Relaxed surfaces of MgSi2P2Cl2 (R-3m)

Miller indices refer to the conventional cell with roughly a = 3.6 Å, c = 81.4 Å. A slab's termination, or an adsorbate's site, needn't be the most stable one. Unless it was free, the lattice is the bulk crystal's, which may come from another functional.

A (0001) slab (4 Cl, 2 Mg, 4 P and 4 Si atoms), relaxed in r2SCAN+rVV10:
14
Lattice="3.5529 0 0 -1.7764 3.0769 0 0 0 38.1982" pbc="T T F"
P 0 0 7.157
Si 0 2.051 8.131
Si 0 2.051 10.461
P 1.776 1.026 11.434
Cl 0 2.051 14.749
Mg 1.776 1.026 16.143
Cl 0 0 17.537
Cl 1.776 1.026 20.661
Mg 0 0 22.055
Cl 0 2.051 23.449
P 0 0 26.765
Si 0 2.051 27.737
Si 0 2.051 30.067
P 1.776 1.026 31.041

A (0001) slab (4 Cl, 2 Mg, 4 P and 4 Si atoms), relaxed in r2SCAN+rVV10:
14
Lattice="3.5529 0 0 -1.7764 3.0769 0 0 0 38.3673" pbc="T T F"
Cl 0 0 7.15
Mg 0 2.051 8.544
Cl 1.776 1.026 9.937
P 0 2.051 13.262
Si 1.776 1.026 14.234
Si 1.776 1.026 16.563
P 0 0 17.536
P 1.776 1.026 20.831
Si 0 0 21.804
Si 0 0 24.133
P 0 2.051 25.106
Cl 0 0 28.43
Mg 0 2.051 29.823
Cl 1.776 1.026 31.218
